Relaxed structures: Zn0.3125Cd0.6875Se/Hg0.25Zn0.25Cd0.1875Mg0.3125Se on InP(001)

Each layer is strained to the substrate's lattice, and an alloy is one quasirandom cell.

Bulk Hg0.25Zn0.25Cd0.1875Mg0.3125Se, strained in its (001) plane (3 Cd, 4 Hg, 5 Mg, 16 Se and 4 Zn atoms), relaxed in r2SCAN+rVV10:
32
Lattice="8.3226 0 0 0 8.3226 0 0 0 12.0766" pbc="T T T"
Hg 0.049 8.306 0.749
Zn 4.137 8.313 0.722
Mg 0.013 4.16 0.761
Zn 4.133 4.176 0.77
Se 6.166 4.162 2.128
Se 6.117 8.313 2.141
Se 2.15 4.313 2.227
Se 2.225 8.213 2.259
Hg 2.149 2.112 3.702
Cd 6.148 2.072 3.726
Cd 6.175 6.241 3.753
Zn 2.164 6.264 3.761
Se 0.116 6.255 5.119
Se 8.305 2.077 5.218
Se 4.06 6.296 5.339
Se 4.161 2.004 5.439
Hg 0.037 4.195 6.806
Mg 4.156 4.166 6.782
Hg 0.018 8.299 6.839
Zn 4.129 8.292 6.801
Se 6.1 0.043 8.28
Se 6.175 4.104 8.32
Se 2.217 8.319 8.344
Se 2.182 4.162 8.378
Mg 2.134 2.081 9.842
Mg 2.136 6.242 9.832
Cd 6.167 6.247 9.84
Mg 6.184 2.075 9.882
Se 0.013 2.142 11.26
Se 0.045 6.161 11.263
Se 4.132 2.088 11.471
Se 4.098 6.237 11.473

A superlattice of the two layers (20 Cd, 6 Hg, 6 Mg, 48 Se and 16 Zn atoms), relaxed in r2SCAN:
96
Lattice="8.3226 0 0 0 8.3226 0 0 0 36.3608" pbc="T T T"
Cd 4.18 4.188 0.729
Zn 8.305 4.174 0.689
Zn 4.175 8.316 0.706
Zn 8.31 8.322 0.672
Se 2.074 8.317 2.007
Se 6.25 0.064 2.099
Se 1.958 4.176 2.119
Se 6.361 4.092 2.21
Zn 6.268 2.052 3.606
Cd 2.067 2.051 3.655
Cd 2.053 6.282 3.674
Cd 6.259 6.272 3.718
Se 4.281 2.076 5.1
Se 8.207 2.061 5.134
Se 0.019 6.236 5.325
Se 4.132 6.237 5.285
Cd 0.011 0.054 6.835
Cd 4.132 0.057 6.822
Cd 0.014 4.083 6.844
Cd 4.137 4.093 6.83
Se 6.235 4.152 8.424
Se 6.237 8.322 8.394
Se 2.062 0.113 8.489
Se 2.075 4.027 8.52
Zn 2.049 2.051 10.008
Cd 6.274 2.06 10.014
Cd 2.038 6.247 10
Cd 6.273 6.253 10.003
Se 4.052 1.957 11.426
Se 0.102 2.074 11.549
Se 4.165 6.351 11.565
Se 8.303 6.233 11.69
Cd 4.17 4.107 12.936
Zn 4.156 0.04 12.957
Zn 8.313 0.037 12.982
Zn 8.314 4.108 12.984
Se 2.088 0.018 14.301
Se 6.22 0.142 14.361
Se 6.328 4.015 14.449
Se 1.988 4.143 14.385
Cd 6.233 6.265 15.847
Cd 2.111 6.269 15.915
Cd 2.109 2.056 15.974
Zn 6.22 2.056 15.958
Se 8.217 2.127 17.401
Se 8.316 6.171 17.444
Se 4.264 2.082 17.515
Se 4.19 6.249 17.538
Zn 4.194 4.18 18.906
Zn 4.196 8.316 18.892
Mg 0.01 4.149 18.973
Hg 0.035 8.32 18.981
Se 6.176 4.163 20.351
Se 2.191 4.298 20.372
Se 2.257 8.227 20.421
Se 6.114 8.32 20.392
Hg 2.169 2.119 21.899
Zn 2.176 6.263 21.916
Cd 6.152 2.087 21.969
Cd 6.185 6.236 21.986
Se 0.144 6.25 23.326
Se 0.008 2.082 23.437
Se 4.047 6.301 23.548
Se 4.155 2.023 23.672
Hg 0.045 4.198 25.042
Mg 4.132 4.19 25.011
Zn 4.13 8.296 25.02
Hg 0.034 8.297 25.061
Se 6.104 0.036 26.504
Se 6.161 4.104 26.542
Se 2.227 0 26.585
Se 2.183 4.162 26.63
Mg 2.134 2.076 28.096
Mg 6.158 2.07 28.106
Mg 2.141 6.249 28.075
Cd 6.148 6.24 28.082
Se 8.319 2.153 29.475
Se 0.043 6.158 29.485
Se 4.126 2.093 29.737
Se 4.088 6.243 29.744
Hg 0.053 8.312 31.029
Mg 0.026 4.163 31.062
Zn 4.128 4.181 31.134
Zn 4.128 8.32 31.091
Se 6.199 4.17 32.452
Se 6.146 8.319 32.467
Se 2.116 4.317 32.585
Se 2.179 8.216 32.611
Hg 2.061 2.117 34.069
Cd 6.237 2.082 34.051
Cd 6.248 6.246 34.081
Zn 2.075 6.269 34.139
Se 0.078 6.244 35.63
Se 4.077 6.35 35.581
Se 4.18 1.986 35.67
Se 8.288 2.093 35.712
